Relaxed structures: R3m BaTiO3(11-20) on I4/mcm BaTe2(112)

3 cells of BaTiO3(11-20) on 1 of BaTe2(112), with [0001] along [11-1]; the film is strained by +4.1% and −2.4% in the plane and −0.1% along its normal. The learned potential PET-MAD placed the film on the substrate, for up to three pairs of terminations. DFT then relaxed up to 6 Å on each side of the interface, with the rest of the substrate held and the rest of the film rigid, and the same atoms of each slab alone.

The interface (35 Ba, 63 O, 28 Te and 21 Ti atoms), relaxed in r2SCAN+rVV10:
147
Lattice="6.7786 0 0 0 10.1912 0 0 0 56" pbc="T T F"
Te 5.68 7.645 6.628
Te 4.517 1.152 7.552
Te 4.516 3.946 7.552
Ba 1.087 5.148 7.696
Ba 1.089 10.141 7.699
Te 3.592 7.648 8.454
Te 1.753 2.55 10.004
Ba 4.125 0.016 10.944
Ba 4.123 5.083 10.943
Te 0.747 6.253 10.969
Te 0.749 9.028 10.97
Te 6.461 2.548 11.877
Te 4.729 7.643 13.396
Ba 0.291 0 14.316
Te 3.68 1.152 14.316
Te 3.68 3.944 14.316
Ba 0.291 5.096 14.316
Te 2.631 7.643 15.237
Te 0.899 2.548 16.756
Ba 3.239 0 17.677
Ba 3.239 5.096 17.677
Te 6.628 6.247 17.677
Te 6.628 9.04 17.677
Te 5.579 2.548 18.597
Te 3.847 7.643 20.116
Ba 6.187 0 21.037
Te 2.798 1.152 21.037
Te 2.798 3.944 21.037
Ba 6.187 5.096 21.037
Te 1.748 7.643 21.958
Te 0.017 2.548 23.477
Ba 2.383 0.016 24.442
Ba 2.35 5.095 24.37
Te 5.733 6.289 24.385
Te 5.787 9.087 24.357
Te 4.691 2.643 25.315
Te 3.06 7.56 26.794
Ba 5.37 0.02 27.707
Te 2.035 3.901 27.702
Ba 5.38 5.07 27.781
Te 1.963 1.132 28.043
Te 0.955 7.755 28.572
O 5.731 3.877 29.934
O 3.471 6.017 30.117
O 5.393 9.38 30.052
Ba 3.348 3.463 31.087
Ba 5.595 6.948 31.247
Ba 0.977 0.029 31.273
Ti 2.396 6.768 31.255
O 5.36 1.568 31.374
Ti 6.66 3.715 31.429
O 1.011 5.192 31.354
O 3.15 8.512 31.388
Ti 4.525 10.132 31.441
O 0.994 2.54 32.488
O 3.128 0.888 32.646
O 5.479 4.344 32.691
O 0.897 7.766 32.722
O 3.248 6.021 32.785
O 5.465 9.342 32.798
Ti 2.242 1.807 34.033
O 3.202 3.388 34.034
O 0.928 0.007 34.119
Ba 5.546 1.784 34.102
Ba 1.043 5.196 34.136
O 5.479 6.774 34.132
Ti 0.007 8.588 34.115
Ba 3.264 8.568 34.131
Ti 4.457 5.255 34.154
O 3.203 0.939 35.446
O 0.935 2.661 35.495
O 5.453 4.311 35.489
O 3.231 5.997 35.545
O 0.97 7.688 35.516
O 5.462 9.412 35.57
Ba 1.031 0.085 36.919
Ti 4.499 0.096 36.918
O 5.462 1.711 36.92
Ba 3.29 3.482 36.919
Ti 6.758 3.493 36.918
O 0.943 5.108 36.92
Ti 2.239 6.891 36.918
Ba 5.55 6.879 36.919
O 3.202 8.505 36.92
O 3.184 0.959 38.347
O 0.924 2.659 38.321
O 5.444 4.356 38.347
O 3.184 6.056 38.321
O 0.925 7.753 38.347
O 5.443 9.453 38.321
O 0.943 0.012 39.744
Ti 2.239 1.795 39.742
Ba 5.55 1.783 39.743
O 3.202 3.409 39.744
Ba 1.031 5.18 39.743
Ti 4.499 5.192 39.742
O 5.462 6.806 39.744
Ba 3.29 8.577 39.743
Ti 6.758 8.589 39.742
O 3.184 0.96 41.145
O 5.443 4.357 41.145
O 0.924 7.755 41.145
O 0.925 2.657 41.171
O 3.184 6.054 41.171
O 5.444 9.451 41.171
Ba 1.031 0.085 42.567
Ti 4.499 0.096 42.566
O 5.462 1.711 42.568
Ba 3.29 3.482 42.567
Ti 6.758 3.493 42.566
O 0.943 5.108 42.568
Ti 2.239 6.891 42.566
Ba 5.55 6.879 42.567
O 3.202 8.505 42.568
O 3.184 0.959 43.995
O 0.924 2.659 43.969
O 5.444 4.356 43.995
O 3.184 6.056 43.969
O 0.925 7.753 43.995
O 5.443 9.453 43.969
Ba 5.519 1.775 45.348
Ba 1 5.172 45.348
Ba 3.26 8.569 45.348
O 0.94 0.03 45.409
Ti 2.251 1.819 45.414
O 3.199 3.427 45.409
Ti 4.511 5.216 45.414
O 5.459 6.824 45.409
Ti 6.77 8.613 45.414
O 0.906 2.662 46.694
O 3.166 6.059 46.694
O 5.426 9.456 46.694
O 3.125 1.052 46.884
O 5.385 4.449 46.884
O 0.866 7.846 46.884
Ti 6.727 3.274 48.103
Ti 2.208 6.671 48.103
Ti 4.467 10.068 48.103
O 5.405 1.915 48.182
O 0.886 5.312 48.182
O 3.145 8.709 48.182
Ba 0.969 0.132 48.337
Ba 3.228 3.529 48.337
Ba 5.488 6.926 48.337
O 0.999 2.69 49.364
O 3.259 6.087 49.364
O 5.518 9.484 49.364

The strained slab of R3m BaTiO3(11-20) alone (21 Ba, 63 O and 21 Ti atoms), relaxed in r2SCAN+rVV10:
105
Lattice="6.7786 0 0 0 10.1912 0 0 0 33.6" pbc="T T F"
O 1.025 2.674 7.194
O 3.293 6.068 7.196
O 5.551 9.469 7.195
Ba 0.991 0.126 8.216
Ba 3.245 3.522 8.213
Ba 5.51 6.922 8.215
O 5.435 1.896 8.38
Ti 6.75 3.265 8.448
O 0.921 5.3 8.379
Ti 2.237 6.664 8.447
O 3.179 8.695 8.377
Ti 4.497 10.062 8.447
O 3.144 1.044 9.649
O 5.404 4.442 9.644
O 0.887 7.841 9.647
O 0.925 2.654 9.863
O 3.187 6.054 9.865
O 5.446 9.449 9.864
O 0.962 0.016 11.136
Ti 2.28 1.804 11.132
O 3.221 3.412 11.134
Ti 4.54 5.202 11.131
O 5.482 6.809 11.134
Ti 0.021 8.599 11.132
Ba 5.545 1.762 11.196
Ba 1.027 5.16 11.194
Ba 3.287 8.558 11.194
O 3.234 0.917 12.51
O 5.493 4.314 12.508
O 0.975 7.711 12.509
O 0.971 2.629 12.612
O 3.232 6.026 12.612
O 5.491 9.423 12.612
Ba 1.055 0.078 13.975
Ti 4.524 0.089 13.975
O 5.487 1.704 13.977
Ti 0.004 3.486 13.975
Ba 3.315 3.475 13.975
O 0.967 5.101 13.977
Ti 2.264 6.883 13.975
Ba 5.574 6.872 13.975
O 3.227 8.498 13.977
O 3.209 0.952 15.404
O 0.949 2.652 15.377
O 5.468 4.349 15.404
O 3.208 6.049 15.377
O 0.949 7.746 15.404
O 5.468 9.446 15.377
O 0.967 0.005 16.801
Ti 2.264 1.788 16.799
Ba 5.574 1.776 16.799
O 3.227 3.402 16.801
Ba 1.055 5.173 16.799
Ti 4.524 5.185 16.799
O 5.487 6.8 16.801
Ti 0.004 8.582 16.799
Ba 3.315 8.57 16.799
O 3.208 0.953 18.201
O 0.949 2.65 18.228
O 5.468 4.351 18.201
O 3.209 6.047 18.228
O 0.949 7.747 18.201
O 5.468 9.444 18.228
Ba 1.055 0.078 19.623
Ti 4.524 0.089 19.622
O 5.487 1.704 19.625
Ti 0.004 3.486 19.622
Ba 3.315 3.475 19.623
O 0.967 5.101 19.625
Ti 2.264 6.883 19.622
Ba 5.574 6.872 19.623
O 3.227 8.498 19.625
O 0.949 2.652 21.025
O 3.208 6.049 21.025
O 5.468 9.446 21.025
O 3.209 0.952 21.052
O 5.468 4.349 21.052
O 0.949 7.746 21.052
Ba 5.544 1.768 22.404
Ba 1.025 5.165 22.404
Ba 3.284 8.562 22.404
O 0.964 0.023 22.466
Ti 2.276 1.812 22.471
O 3.224 3.42 22.466
Ti 4.535 5.209 22.471
O 5.483 6.817 22.466
Ti 0.017 8.606 22.471
O 0.931 2.655 23.75
O 3.191 6.052 23.75
O 5.45 9.449 23.75
O 3.15 1.045 23.941
O 5.41 4.442 23.941
O 0.89 7.839 23.941
O 5.429 1.908 25.239
Ti 6.752 3.267 25.159
O 0.91 5.305 25.239
Ti 2.232 6.664 25.159
O 3.17 8.702 25.239
Ti 4.492 10.061 25.159
Ba 0.994 0.125 25.393
Ba 3.253 3.522 25.393
Ba 5.513 6.919 25.393
O 1.024 2.683 26.42
O 3.283 6.08 26.42
O 5.543 9.477 26.42
